Relaxed structures from a DFT study of an O vacancy in a stack of amorphous HfO2 between W(110) electrodes with 6.2 more O per nm²

They can include metastable forms and reference structures, such as a clean host or a free molecule. Learned potentials proposed many of the starting structures, and made any amorphous part.

A periodic cell (Hf52O117W80, net moment 1 μB), relaxed in r2SCAN:
249
Lattice="10.3903 0 0 -0.9665 10.9352 0 -1.0394 0.0606 28.8357" pbc="T T T"
W 0.157 2.029 0.032
W 7.928 2.567 0.025
W 5.21 3.377 0
W 7.727 5.371 0.001
W 7.173 10.819 0.024
W 2.567 4.05 0.058
W -0.069 4.804 0.334
W 0.9 8.524 2.142
W 3.304 10.579 2.127
W 1.612 0.314 2.179
W 9.363 0.99 2.232
W 6.687 1.671 2.223
W 4.039 2.356 2.164
W 1.397 3.016 2.249
W 6.479 4.396 2.219
W 3.813 5.088 2.217
W 8.852 6.501 2.234
W 6.224 7.139 2.17
W 3.577 7.849 2.166
W 8.629 9.188 2.169
W 5.983 9.872 2.154
W 9.11 3.703 2.288
W 1.163 5.814 2.27
W 5.476 0.666 4.42
W 2.821 1.338 4.44
W 5.015 6.143 4.436
W 2.363 6.825 4.447
W 7.43 8.186 4.448
W 4.755 8.88 4.408
W 2.099 9.556 4.43
W -0.558 10.234 4.447
W 0.165 2.018 4.501
W 7.901 2.707 4.484
W 5.24 3.4 4.451
W 2.59 4.08 4.45
W -0.084 4.759 4.479
W 7.658 5.443 4.471
W -0.321 7.504 4.454
W 7.179 10.909 4.458
W 1.121 5.784 6.65
W 3.584 7.854 6.646
W 0.894 8.55 6.634
W 6.7 1.676 6.656
W 4.012 2.374 6.661
W 1.374 3.05 6.724
W 6.458 4.393 6.703
W 3.828 5.09 6.687
W 6.223 7.14 6.687
W 8.614 9.184 6.724
W 5.982 9.85 6.657
W 3.298 10.565 6.679
W 1.616 0.304 6.751
W 9.362 0.985 6.764
W 9.122 3.737 6.79
W 8.869 6.456 6.761
W 2.311 6.854 8.618
W 5.51 0.669 8.703
W 7.895 2.674 8.928
W 5.315 3.27 8.926
W 2.583 4.149 8.853
W 5.041 6.074 8.893
W -0.209 7.444 8.859
W 4.819 8.725 8.923
W -0.442 10.158 8.878
W 7.129 10.849 8.889
W 2.998 1.436 9.025
W 0.353 2.076 9.03
W 7.646 5.436 8.996
W 7.398 8.116 9.008
W 2.118 9.651 9.002
W 0.09 4.713 9.174
O 3.303 5.824 10.138
O 5.322 10.37 10.195
O 3.519 3.103 10.344
O 0.522 0.582 10.446
O 7.741 9.562 10.442
O 8.249 1.315 10.51
O 8.131 4.025 10.455
O 3.366 8.688 10.532
O 5.609 4.634 10.587
O 7.773 6.787 10.578
O 3.095 0.19 10.832
O 0.259 3.264 10.764
O 0.057 6.285 10.758
Hf 1.682 7.611 11.382
Hf 6.66 2.924 11.582
Hf 3.81 10.414 11.808
Hf 3.941 4.836 11.869
O -0.121 8.598 11.858
Hf 6.879 10.737 11.935
Hf 0.443 10.547 12.002
O 6.108 1.025 12.079
Hf 9.029 7.092 12.114
Hf -0.127 2.391 12.52
O 5.459 9.259 12.543
O 9.782 0.064 12.619
O 2.491 6.225 12.601
O 2.259 9.211 12.729
O 1.678 1.473 12.926
O 8.212 2.477 12.859
O 5.273 3.526 13.001
O 2.764 3.812 13.175
O 5.057 6.054 13.21
O -0.022 6.445 13.531
O 4.169 0.359 13.733
O 7.761 6.553 13.666
O -0.131 3.997 13.754
Hf 6.016 7.774 13.768
O 7.692 0.157 14.241
Hf 3.175 2.09 14.228
Hf 1.574 5.194 14.164
O 0.241 9.868 14.178
O -0.428 1.461 14.595
Hf 8.71 10.228 14.628
Hf 2.172 9.766 14.74
Hf 5.362 4.722 14.778
Hf 8.032 2.198 14.896
O 7.297 4.125 14.853
Hf 9.063 5.532 14.942
O 4.451 8.68 14.961
O 7.12 8.846 15.191
O 1.889 3.246 15.509
O 3.414 5.481 15.476
O 4.566 2.971 15.587
O 2.301 0.757 15.669
O 5.77 6.615 15.815
O 2.12 7.988 15.823
Hf 5.515 10.266 15.812
O 0.543 5.589 15.905
O -1.122 7.607 15.962
O 6.663 1.376 16.179
Hf 0.547 1.879 16.375
O 9.208 3.029 16.365
O 3.477 10.463 16.407
O 8.79 10.912 16.529
Hf 3.869 7.322 16.63
O 8.185 5.554 16.848
Hf 7.423 7.504 16.917
Hf 2.792 4.243 17.21
Hf 0.588 7.379 17.157
O 6.192 9.267 17.413
O 0.605 9.521 17.356
Hf 5.439 2.393 17.48
Hf 2.937 0.076 17.637
O 4.87 4.441 17.678
O 2.517 6.233 17.707
O 0.833 3.408 17.801
O 3.435 2.107 17.96
Hf 9.208 4.228 18.06
O 7.284 3.244 18.171
O 1.055 0.975 18.302
O -0.069 5.843 18.457
O 8.666 8.217 18.497
O 4.061 8.411 18.533
Hf -1.128 10.203 18.48
O 5.788 0.606 18.615
O 6.507 6.782 18.708
O 8.425 0.073 19.046
O 1.227 7.829 19.137
O 2.501 4.292 19.295
Hf 6.126 4.841 19.333
Hf 5.741 9.761 19.403
O 2.288 10.677 19.55
Hf 7.707 1.906 19.733
Hf 1.428 2.592 19.731
O -0.807 2.682 19.685
O 8.121 5.129 19.743
O 5.598 2.793 19.779
Hf 1.298 5.823 19.951
Hf 2.73 8.571 20.104
Hf 8.112 7.139 20.181
Hf 4.661 1.098 20.406
O -0.638 9.905 20.376
O 6.669 8.572 20.811
O 4.197 9.879 20.844
O 3.071 2.232 20.943
O 6.845 0.617 20.975
O 2.826 6.659 21.01
O -0.38 6.79 20.997
O 0.794 4.118 21.127
O 5.816 5.241 21.212
O 0.815 1.456 21.58
O 7.749 2.937 21.615
O 1.783 9.207 21.843
Hf 0.093 10.273 22.106
Hf -0.626 3.009 22.18
O 7.739 6.895 22.39
O 4.847 1.12 22.471
O 4.116 8.105 22.792
Hf 6.897 1.359 22.942
Hf 2.427 2.299 22.942
Hf 6.963 4.891 22.864
Hf 6.115 8.149 22.903
Hf 3.471 10.049 22.886
O 9.11 4.794 23.018
Hf 3.317 6.18 23.005
Hf -0.564 6.744 22.997
O 2.646 0.244 23.232
O 8.923 1.306 23.203
O -0.92 8.89 23.18
O 5.704 10.149 23.326
O 3.025 4.209 23.429
O 1.406 6.722 23.484
O 5.414 6.156 23.567
O 6.284 3.199 23.687
O 0.601 2.654 23.833
O 0.795 0.114 24.933
O 3.633 10.168 24.909
O 3.007 2.078 24.976
O 6.226 8.188 24.979
O 6.78 1.176 25.106
Hf -0.75 1.419 25.121
O 7.251 5.302 25.127
O -0.85 7.017 25.057
O 3.348 6.374 25.186
O 1.09 8.975 25.172
O 7.831 10.453 25.238
Hf -0.983 9.153 25.296
Hf 1.825 10.971 25.383
O 8.705 3.164 25.463
O 0.963 4.962 25.55
Hf 2.816 4.039 25.634
Hf 5.79 10.14 25.646
O 4.831 4.339 25.722
Hf 1.437 7.017 25.71
Hf 6.524 3.15 25.755
Hf 5.48 6.337 25.803
Hf -1.189 5.083 26.192
O -0.024 1.036 27.326
O 0.085 6.648 27.277
O 4.799 7.65 27.343
O 2.853 0.186 27.38
O 2.506 3.004 27.444
O 7.32 4.123 27.373
O 2.153 8.257 27.438
O -0.609 9.135 27.367
O 4.622 10.424 27.414
O 5.298 2.324 27.455
O 7.04 9.666 27.467
O -0.259 3.799 27.64
W 1.763 1.333 28.728
W -1.215 7.504 28.743
W 6.512 8.02 28.723
W 3.773 8.821 28.71
W 1.12 9.528 28.733
W -1.602 10.345 28.725
W 4.491 0.636 28.756
W 4.162 6.072 28.808
W 1.498 6.747 28.815

A periodic cell (Hf52O117W80), relaxed in r2SCAN:
249
Lattice="10.3903 0 0 -0.9665 10.9352 0 -1.0394 0.0606 28.8357" pbc="T T T"
W 0.132 2.033 0.039
W 7.897 2.569 0.029
W 5.181 3.378 0.003
W 7.702 5.373 0.005
W 7.15 10.822 0.027
W 2.541 4.054 0.062
W -0.094 4.81 0.337
W 0.874 8.53 2.147
W 3.277 10.585 2.135
W 1.588 0.319 2.185
W 9.338 0.993 2.235
W 6.661 1.676 2.228
W 4.012 2.361 2.169
W 6.453 4.399 2.221
W 3.787 5.091 2.222
W 8.828 6.507 2.236
W 6.198 7.144 2.171
W 3.548 7.855 2.17
W 8.606 9.193 2.173
W 5.956 9.875 2.154
W 1.372 3.019 2.252
W 9.084 3.707 2.289
W 1.137 5.817 2.274
W 5.449 0.671 4.42
W 4.984 6.15 4.432
W 7.402 8.192 4.443
W 4.728 8.887 4.408
W 2.071 9.561 4.439
W -0.582 10.236 4.448
W 2.792 1.341 4.452
W 0.14 2.024 4.502
W 7.875 2.711 4.479
W 5.211 3.405 4.454
W 2.56 4.083 4.456
W -0.11 4.762 4.477
W 7.628 5.448 4.469
W 2.331 6.832 4.454
W -0.349 7.507 4.461
W 7.154 10.915 4.457
W 3.545 7.86 6.647
W 5.954 9.859 6.647
W 9.347 0.981 6.75
W 6.676 1.684 6.656
W 3.993 2.376 6.669
W 1.349 3.054 6.741
W 6.432 4.402 6.696
W 3.791 5.089 6.684
W 1.077 5.784 6.662
W 6.194 7.147 6.671
W 0.858 8.559 6.652
W 8.593 9.181 6.721
W 3.277 10.57 6.69
W 1.593 0.306 6.774
W 9.091 3.748 6.775
W 8.842 6.457 6.764
W 2.259 6.854 8.617
W 5.511 0.681 8.718
W 4.995 6.111 8.849
W 7.94 2.67 8.899
W 5.319 3.289 8.93
W 2.568 4.146 8.86
W -0.24 7.404 8.896
W 4.802 8.75 8.912
W -0.499 10.125 8.926
W 7.129 10.891 8.867
W 3.031 1.444 9.042
W 0.344 2.059 9.041
W 7.369 8.111 8.963
W 2.103 9.648 8.996
W 7.554 5.424 9.051
W -0.015 4.679 9.21
O 3.296 5.833 10.118
O 5.381 10.364 10.185
O 7.909 9.616 10.303
O 0.606 0.59 10.437
O 3.597 3.171 10.358
O 8.284 4.048 10.415
O 5.756 4.792 10.422
O 8.305 1.32 10.512
O 3.374 8.705 10.518
O 7.849 6.844 10.552
O 3.118 0.174 10.821
O 0.346 3.244 10.765
O 0.067 6.296 10.762
Hf 1.704 7.601 11.39
Hf 6.792 2.834 11.548
Hf 4.055 4.882 11.836
O -0.071 8.623 11.817
Hf 3.859 10.423 11.818
Hf 6.952 10.576 11.931
Hf 0.502 10.559 12.031
O 6.216 0.982 12.105
Hf 9.023 7.158 12.178
Hf -0.084 2.381 12.523
O 5.426 9.234 12.52
O 9.833 0.113 12.587
O 2.542 6.201 12.569
O 2.299 9.207 12.728
O 1.737 1.513 12.923
O 8.278 2.542 12.882
O 5.479 3.625 12.863
O 2.99 3.851 13.242
O 5.12 6.109 13.171
O 0.032 6.476 13.539
O 4.197 0.361 13.721
O -0.012 4.002 13.737
O 7.809 6.48 13.692
Hf 6.138 7.815 13.751
O 7.723 0.135 14.237
Hf 1.655 5.195 14.156
O 0.286 9.88 14.159
Hf 3.205 2.077 14.269
O -0.396 1.456 14.587
Hf 8.725 10.196 14.565
Hf 5.426 4.733 14.711
Hf 2.22 9.755 14.741
Hf 8.06 2.179 14.903
O 7.336 4.101 14.888
Hf 9.136 5.512 14.954
O 4.512 8.689 14.968
O 7.171 8.832 15.258
O 4.675 2.952 15.515
O 1.939 3.23 15.526
O 3.477 5.484 15.481
O 2.325 0.733 15.677
O 5.826 6.589 15.81
O 2.171 7.98 15.806
Hf 5.57 10.25 15.839
O 0.639 5.572 15.905
O -1.065 7.552 15.977
O 6.715 1.351 16.205
Hf 0.57 1.847 16.372
O 9.24 3.016 16.363
O 3.513 10.47 16.408
O 8.814 10.885 16.513
Hf 3.933 7.309 16.599
O 8.232 5.526 16.853
Hf 7.461 7.473 16.92
Hf 2.783 4.27 17.227
Hf 0.652 7.361 17.162
O 6.209 9.232 17.444
O 0.639 9.496 17.361
Hf 5.453 2.384 17.458
Hf 2.965 0.058 17.642
O 4.863 4.412 17.692
O 2.571 6.258 17.704
O 0.844 3.376 17.804
O 3.455 2.095 17.936
Hf 9.226 4.208 18.067
O 7.295 3.228 18.175
O 1.072 0.951 18.306
O -0.02 5.809 18.45
O 8.675 8.195 18.515
Hf -1.124 10.183 18.455
O 5.803 0.602 18.626
O 4.081 8.426 18.557
O 6.515 6.754 18.703
O 8.435 0.062 19.051
O 1.234 7.809 19.159
O 2.48 4.295 19.301
Hf 6.138 4.816 19.327
Hf 5.737 9.748 19.407
O 2.298 10.671 19.56
Hf 7.71 1.886 19.735
Hf 1.424 2.579 19.732
O -0.799 2.668 19.706
O 8.139 5.116 19.737
O 5.608 2.784 19.792
Hf 1.28 5.817 19.994
Hf 2.745 8.557 20.109
Hf 8.092 7.124 20.185
Hf 4.666 1.093 20.41
O -0.631 9.898 20.362
O 6.655 8.554 20.821
O 3.069 2.226 20.941
O 4.197 9.876 20.865
O 6.848 0.612 20.989
O 2.835 6.646 21.025
O -0.395 6.777 21.006
O 0.801 4.103 21.156
O 5.844 5.249 21.204
O 0.814 1.444 21.589
O 7.745 2.936 21.623
O 1.785 9.198 21.846
Hf 0.092 10.261 22.088
Hf -0.631 3.001 22.184
O 7.734 6.893 22.411
O 4.837 1.119 22.48
O 4.106 8.101 22.812
Hf 6.887 1.359 22.947
Hf 2.421 2.29 22.939
Hf 6.962 4.885 22.865
Hf 6.105 8.144 22.91
Hf 3.461 10.045 22.889
O 9.107 4.789 23.031
Hf 3.308 6.177 23.016
Hf -0.577 6.743 23.007
O 2.633 0.236 23.242
O 8.914 1.301 23.209
O -0.922 8.894 23.184
O 5.699 10.146 23.337
O 3.014 4.204 23.437
O 1.395 6.719 23.493
O 5.404 6.145 23.571
O 6.273 3.199 23.693
O 0.595 2.643 23.843
O 3.628 10.164 24.916
O 0.79 0.117 24.971
O 3.004 2.075 24.98
O 6.213 8.182 24.989
O 6.77 1.176 25.115
Hf -0.759 1.418 25.12
O 7.241 5.299 25.139
O -0.861 7.017 25.064
O 3.336 6.369 25.198
O 1.083 8.972 25.178
O 7.821 10.45 25.242
Hf -0.99 9.158 25.297
Hf 1.821 10.971 25.388
O 8.693 3.161 25.473
Hf 2.803 4.033 25.63
O 0.949 4.96 25.558
Hf 5.775 10.138 25.645
O 4.817 4.336 25.731
Hf 1.424 7.017 25.716
Hf 6.511 3.149 25.758
Hf 5.468 6.335 25.808
Hf -1.199 5.082 26.188
O -0.043 1.038 27.344
O 0.068 6.65 27.283
O 4.778 7.652 27.349
O 2.832 0.19 27.388
O 2.48 3.006 27.448
O 7.295 4.119 27.383
O 2.132 8.261 27.447
O -0.628 9.136 27.376
O 4.601 10.427 27.418
O 5.271 2.322 27.461
O 7.02 9.67 27.472
O -0.282 3.804 27.647
W 1.736 1.335 28.733
W -1.237 7.509 28.748
W 6.488 8.024 28.728
W 3.753 8.825 28.715
W 1.097 9.533 28.738
W -1.627 10.347 28.729
W 4.466 0.64 28.757
W 4.135 6.075 28.814
W 1.476 6.751 28.822

A periodic cell (Hf52O117W80), relaxed in r2SCAN:
249
Lattice="10.3903 0 0 -0.9665 10.9352 0 -1.0394 0.0606 28.8357" pbc="T T T"
W 0.144 2.065 0.022
W 7.91 2.598 0.014
W 2.555 4.088 0.049
W 7.155 10.854 0.013
W -0.084 4.842 0.32
W 0.88 8.566 2.133
W 5.961 9.912 2.144
W 3.281 10.621 2.127
W 1.591 0.351 2.173
W 9.347 1.027 2.219
W 6.666 1.708 2.212
W 4.014 2.394 2.158
W 1.38 3.052 2.243
W 6.458 4.435 2.2
W 3.791 5.129 2.205
W 8.839 6.544 2.22
W 6.201 7.179 2.151
W 3.553 7.891 2.163
W 8.611 9.228 2.157
W 9.093 3.742 2.268
W 1.145 5.852 2.259
W 8.121 0.017 4.438
W 5.442 0.711 4.412
W 5.208 3.437 4.428
W 2.562 4.119 4.449
W 7.635 5.489 4.431
W 4.983 6.191 4.413
W 2.33 6.875 4.445
W -0.334 7.55 4.448
W 7.402 8.232 4.426
W 4.72 8.928 4.395
W 2.07 9.601 4.443
W -0.58 10.274 4.442
W 2.793 1.376 4.459
W 0.15 2.058 4.483
W 7.877 2.746 4.454
W -0.097 4.8 4.465
W 6.658 1.727 6.632
W 6.442 4.455 6.633
W 3.794 5.148 6.634
W 6.183 7.199 6.637
W 3.534 7.909 6.648
W 5.927 9.924 6.622
W 9.337 1.02 6.715
W 3.988 2.433 6.671
W 9.116 3.781 6.713
W 1.096 5.803 6.663
W 8.85 6.503 6.726
W 0.848 8.582 6.68
W 8.593 9.223 6.707
W 3.251 10.619 6.718
W 1.585 0.34 6.791
W 1.355 3.07 6.766
W 2.274 6.882 8.618
W 5.44 0.796 8.745
W 7.948 2.813 8.827
W 5.011 6.141 8.798
W 7.115 10.949 8.806
W 5.367 3.438 8.856
W 2.623 4.136 8.856
W 7.581 5.522 8.891
W -0.256 7.408 8.91
W 7.341 8.243 8.871
W 4.794 8.836 8.9
W -0.538 10.195 8.97
W 2.959 1.476 9.138
W 0.225 1.991 9.097
W 2.077 9.657 9.051
W 0.01 4.643 9.181
O 8.239 7.024 10.246
O 5.346 10.473 10.192
O 3.27 5.924 10.284
O 7.883 9.709 10.264
O 8.219 1.362 10.408
O 8.247 4.233 10.408
O 0.444 0.591 10.649
O 2.954 3.031 10.582
O 3.479 8.734 10.562
O 0.236 3.226 10.745
O 0.274 6.04 10.777
O 3.061 0.105 10.867
O 5.401 4.029 10.94
Hf 6.895 2.79 11.389
Hf 1.995 7.484 11.425
Hf 3.852 10.48 11.802
Hf 3.637 4.507 11.856
O 0.13 8.331 11.878
Hf 9.269 6.877 11.995
Hf 0.412 10.354 12.035
Hf 6.988 10.82 11.961
O 6.18 1.066 12.194
O 5.678 9.239 12.504
Hf 0.219 2.53 12.615
O 8.49 2.155 12.698
O 8.748 10.195 12.743
O 2.531 6.12 12.808
O 2.419 9.142 12.751
O 1.743 1.209 12.969
O 2.026 3.646 13.028
O 5.106 5.899 13.25
O 4.534 3.386 13.38
O 7.787 6.708 13.486
O -0.026 6.329 13.584
O 4.225 0.36 13.773
Hf 5.886 7.675 13.765
O -0.445 3.949 13.939
Hf 3.151 2.089 14.222
O 0.358 9.721 14.239
O 7.802 0.114 14.283
Hf 1.504 5.161 14.333
O -0.285 1.334 14.538
O 7.221 4.039 14.647
Hf 2.292 9.721 14.746
Hf 8.169 2.131 14.775
Hf 8.915 5.491 14.842
Hf 8.822 9.965 14.807
Hf 5.26 4.663 14.858
O 4.389 8.669 14.923
O 7.036 8.772 15.12
O 1.849 3.252 15.511
O 3.332 5.422 15.5
O 2.33 0.748 15.738
O 4.427 2.933 15.815
O 5.701 6.608 15.837
Hf 5.533 10.277 15.771
O -1.177 7.922 15.94
O 2.092 7.959 15.915
O 0.321 5.622 15.965
O 6.689 1.397 16.104
Hf 0.548 1.811 16.389
O 9.197 2.921 16.373
O 3.519 10.434 16.438
O 8.792 10.915 16.586
Hf 3.819 7.293 16.725
O 8.159 5.597 16.763
Hf 7.379 7.534 16.92
Hf 2.879 4.122 17.247
Hf 0.493 7.411 17.182
O 6.218 9.299 17.396
O 0.601 9.532 17.414
Hf 5.511 2.358 17.494
Hf 2.965 0.06 17.651
O 4.938 4.452 17.686
O 0.869 3.397 17.801
O 2.519 6.13 17.754
Hf 9.249 4.224 17.994
O 3.49 2.058 18.104
O 7.329 3.251 18.16
O 1.076 0.963 18.336
O -0.092 5.856 18.483
O 8.714 8.19 18.487
O 4.071 8.377 18.536
Hf -1.098 10.196 18.531
O 5.828 0.593 18.613
O 6.525 6.8 18.708
O 8.455 0.07 19.076
O 1.274 7.813 19.114
O 2.57 4.237 19.324
Hf 6.165 4.843 19.338
Hf 5.784 9.772 19.419
O 2.303 10.649 19.575
Hf 7.75 1.924 19.741
Hf 1.457 2.57 19.745
O -0.776 2.701 19.655
O 8.151 5.13 19.71
O 5.657 2.794 19.789
Hf 1.366 5.794 19.894
Hf 2.739 8.576 20.127
Hf 8.165 7.126 20.182
Hf 4.679 1.105 20.39
O -0.621 9.87 20.418
O 6.714 8.575 20.811
O 4.231 9.877 20.835
O 6.879 0.621 20.972
O 3.095 2.219 20.975
O 2.835 6.65 21.016
O -0.336 6.791 20.992
O 0.823 4.116 21.119
O 5.854 5.252 21.216
O 0.828 1.454 21.588
O 7.789 2.946 21.613
O 1.807 9.207 21.865
Hf 0.116 10.282 22.137
Hf -0.593 3.028 22.188
O 7.773 6.898 22.387
O 4.881 1.119 22.46
O 4.146 8.113 22.773
Hf 6.923 1.367 22.935
Hf 6.988 4.906 22.874
Hf 6.146 8.155 22.897
Hf 3.505 10.06 22.885
Hf 2.449 2.313 22.954
O -1.25 4.806 23.029
Hf 3.337 6.194 23.006
Hf -0.528 6.753 22.985
O 2.681 0.256 23.236
O 8.947 1.317 23.205
O -0.907 8.893 23.185
O 5.728 10.156 23.326
O 3.042 4.223 23.434
O 1.434 6.742 23.496
O 5.435 6.169 23.566
O 6.306 3.206 23.677
O 0.622 2.671 23.841
O 0.808 0.122 24.909
O 3.648 10.167 24.908
O 3.029 2.09 24.983
O -0.835 7.025 25.049
O 6.248 8.198 24.977
O 6.79 1.186 25.103
Hf -0.735 1.43 25.124
O 7.267 5.316 25.119
O 3.367 6.391 25.19
O 1.096 8.988 25.174
O 7.844 10.465 25.238
Hf -0.977 9.16 25.291
Hf 1.84 10.976 25.377
O 8.714 3.177 25.459
Hf 2.833 4.056 25.633
O 0.977 4.981 25.552
Hf 5.8 10.152 25.643
Hf 6.534 3.162 25.746
O 4.848 4.355 25.708
Hf 1.451 7.032 25.712
Hf 5.491 6.356 25.805
Hf -1.178 5.102 26.169
O -0.031 1.068 27.315
O 0.081 6.68 27.273
O 4.791 7.686 27.332
O 2.838 0.223 27.372
O 5.283 2.352 27.448
O 2.488 3.031 27.438
O 7.31 4.147 27.366
O 2.144 8.297 27.436
O -0.613 9.168 27.367
O 4.61 10.458 27.405
O 7.027 9.699 27.46
O -0.268 3.833 27.634
W 4.475 0.668 28.745
W 1.749 1.369 28.721
W -1.23 7.542 28.734
W 6.498 8.055 28.712
W 3.762 8.856 28.702
W 1.107 9.568 28.728
W -1.606 10.385 28.719
W 4.15 3.468 28.825
W 6.674 5.465 28.824
W 4.143 6.104 28.789
W 1.487 6.788 28.811

A periodic cell (Hf52O118W80), relaxed in r2SCAN:
250
Lattice="10.3903 0 0 -0.9665 10.9352 0 -1.0394 0.0606 28.8357" pbc="T T T"
W 0.132 2.069 0.03
W 7.897 2.602 0.023
W 7.703 5.408 -0.002
W 7.149 10.858 0.015
W 2.548 4.095 0.051
W -0.095 4.848 0.321
W 0.869 8.567 2.132
W 5.951 9.913 2.143
W 3.27 10.621 2.127
W 1.583 0.354 2.171
W 9.335 1.03 2.221
W 6.653 1.712 2.214
W 4.004 2.4 2.16
W 1.37 3.058 2.243
W 6.449 4.439 2.207
W 3.78 5.132 2.212
W 8.83 6.549 2.226
W 6.192 7.183 2.155
W 3.543 7.893 2.163
W 8.602 9.23 2.16
W 9.084 3.749 2.273
W 1.133 5.854 2.262
W 8.107 0.025 4.436
W 5.432 0.718 4.411
W 5.201 3.444 4.432
W 7.628 5.5 4.44
W 4.977 6.195 4.416
W 2.319 6.88 4.449
W 7.394 8.235 4.429
W 4.712 8.931 4.397
W 2.065 9.602 4.435
W -0.589 10.276 4.432
W 2.784 1.385 4.453
W 0.136 2.07 4.482
W 7.867 2.755 4.453
W 2.552 4.129 4.454
W -0.105 4.813 4.473
W -0.341 7.55 4.456
W 6.64 1.73 6.632
W 6.431 4.46 6.64
W 3.784 5.149 6.642
W 6.177 7.204 6.644
W 3.531 7.903 6.648
W 5.924 9.922 6.625
W 9.319 1.027 6.701
W 3.961 2.434 6.678
W 9.089 3.807 6.713
W 1.082 5.821 6.701
W 0.843 8.581 6.674
W 8.585 9.225 6.689
W 3.244 10.622 6.704
W 1.577 0.348 6.752
W 1.335 3.085 6.765
W 8.85 6.513 6.766
W 2.282 6.887 8.64
W 5.425 0.802 8.728
W 8.082 0.039 8.807
W 7.926 2.801 8.826
W 5.001 6.143 8.806
W 5.354 3.428 8.851
W 2.617 4.148 8.891
W 7.566 5.535 8.917
W 7.354 8.235 8.872
W 4.802 8.836 8.908
W -0.502 10.18 8.865
W 0.17 2.105 8.988
W -0.244 7.442 9.038
W 2.118 9.635 8.982
W 2.921 1.475 9.159
W 0.001 4.709 9.223
O 3.321 5.872 10.232
O 7.962 9.735 10.215
O 5.334 10.458 10.168
O 0.865 0.693 10.291
O 8.23 7.01 10.291
O 8.221 4.205 10.35
O 8.275 1.371 10.451
O 3.419 8.697 10.532
O 2.956 3.034 10.587
O 3.208 0.066 10.793
O 0.194 3.208 10.758
O 0.198 6.187 10.804
O 5.423 3.978 10.906
Hf 6.918 2.734 11.444
Hf 1.886 7.51 11.454
O 0.072 8.537 11.674
Hf 3.695 4.521 11.878
Hf 3.89 10.405 11.919
Hf 7.02 10.594 11.905
Hf 0.494 10.525 11.963
O 6.248 0.984 12.159
Hf 9.093 7.176 12.191
O 9.902 0.193 12.47
O 5.463 9.198 12.469
Hf 0.146 2.533 12.664
O 2.573 6.153 12.738
O 8.386 2.553 12.836
O 7.927 8.815 12.85
O 2.347 9.167 12.765
O 1.835 1.307 12.95
O 2.134 3.685 13.049
O 5.167 5.965 13.248
O 4.65 3.385 13.358
O 7.775 6.42 13.618
O 0.014 6.531 13.585
Hf 6.093 7.744 13.739
O 4.242 0.344 13.799
O -0.275 4.081 13.938
O 0.257 9.805 14.104
O 7.772 0.128 14.196
Hf 3.211 2.147 14.235
Hf 1.521 5.234 14.268
Hf 8.721 10.155 14.542
O -0.336 1.436 14.563
Hf 8.087 2.174 14.845
Hf 5.313 4.735 14.846
Hf 2.186 9.762 14.757
O 7.219 4.037 14.856
O 4.475 8.66 14.927
Hf 9.003 5.521 14.969
O 7.091 8.813 15.253
O 1.884 3.22 15.526
O 3.369 5.447 15.482
O 2.335 0.711 15.71
O 4.451 2.981 15.822
O 2.098 7.956 15.82
Hf 5.535 10.234 15.805
O 5.74 6.608 15.882
O 0.472 5.582 15.986
O -1.161 7.591 15.973
O 6.651 1.358 16.122
Hf 0.563 1.824 16.382
O 9.196 2.918 16.411
O 3.494 10.362 16.455
O 8.815 10.832 16.477
Hf 3.846 7.332 16.654
O 8.148 5.508 16.87
Hf 7.397 7.492 16.951
Hf 2.86 4.17 17.227
Hf 0.557 7.356 17.176
O 6.189 9.264 17.446
O 0.617 9.491 17.373
Hf 5.482 2.371 17.509
Hf 2.96 0.037 17.655
O 2.526 6.181 17.72
O 0.856 3.376 17.812
O 4.905 4.444 17.754
O 3.47 2.041 18.098
Hf 9.226 4.198 18.055
O 7.313 3.216 18.199
O 1.054 0.941 18.31
Hf -1.127 10.18 18.445
O -0.085 5.826 18.497
O 8.696 8.188 18.494
O 4.069 8.372 18.55
O 5.811 0.58 18.629
O 6.532 6.782 18.769
O 8.444 0.066 19.052
O 1.254 7.796 19.14
O 2.541 4.25 19.308
Hf 6.149 4.828 19.374
Hf 5.766 9.751 19.425
O 2.282 10.635 19.583
Hf 1.459 2.558 19.729
O -0.782 2.673 19.729
Hf 7.731 1.891 19.755
O 5.638 2.773 19.819
O 8.142 5.112 19.781
Hf 1.346 5.787 19.925
Hf 2.743 8.553 20.111
Hf 8.155 7.13 20.187
Hf 4.665 1.086 20.396
O -0.63 9.856 20.352
O 6.708 8.573 20.837
O 4.214 9.865 20.855
O 6.867 0.601 20.992
O 3.087 2.216 20.968
O 2.846 6.636 21.022
O -0.34 6.779 21.007
O 0.839 4.098 21.138
O 5.795 5.224 21.251
O 0.83 1.426 21.581
O 7.755 2.943 21.631
O 1.805 9.181 21.861
Hf 0.111 10.251 22.063
Hf -0.609 3.009 22.153
O 7.762 6.882 22.402
O 4.854 1.105 22.474
O 4.14 8.097 22.799
Hf 6.896 1.362 22.942
Hf 2.436 2.284 22.94
Hf 6.981 4.886 22.864
Hf 6.139 8.148 22.903
Hf 3.48 10.038 22.885
O 9.138 4.785 23.029
Hf 3.341 6.173 22.995
Hf -0.535 6.734 22.989
O 2.645 0.228 23.244
O 8.928 1.307 23.192
O -0.902 8.897 23.176
O 5.719 10.147 23.34
O 3.031 4.203 23.44
O 1.433 6.72 23.498
O 5.431 6.155 23.586
O 6.285 3.202 23.696
O 0.608 2.642 23.828
O 3.647 10.157 24.913
O 0.806 0.128 24.992
O 3.026 2.077 24.98
O 6.245 8.188 24.988
O 6.792 1.183 25.114
Hf -0.745 1.424 25.09
O 7.264 5.301 25.133
O -0.837 7.02 25.053
O 3.359 6.371 25.198
O 1.098 8.977 25.17
O 7.838 10.453 25.226
Hf -0.974 9.162 25.28
Hf 1.84 10.972 25.38
O 8.712 3.165 25.477
Hf 2.827 4.043 25.611
O 0.965 4.968 25.555
Hf 5.79 10.145 25.633
O 4.838 4.346 25.731
Hf 1.447 7.025 25.704
Hf 6.531 3.159 25.753
Hf 5.485 6.35 25.799
Hf -1.174 5.092 26.159
O 0.078 6.676 27.276
O 4.784 7.681 27.34
O 2.83 0.224 27.381
O -0.041 1.063 27.351
O 2.481 3.037 27.441
O 7.298 4.144 27.382
O 2.138 8.298 27.439
O -0.626 9.161 27.369
O 4.602 10.457 27.411
O 5.27 2.346 27.46
O 7.021 9.707 27.462
O -0.275 3.834 27.642
W 4.469 0.677 28.746
W 1.739 1.371 28.726
W -1.237 7.547 28.732
W 6.494 8.061 28.716
W 3.755 8.86 28.703
W 1.103 9.572 28.728
W -1.623 10.381 28.717
W 4.14 3.475 28.828
W 4.132 6.111 28.801
W 1.476 6.792 28.813
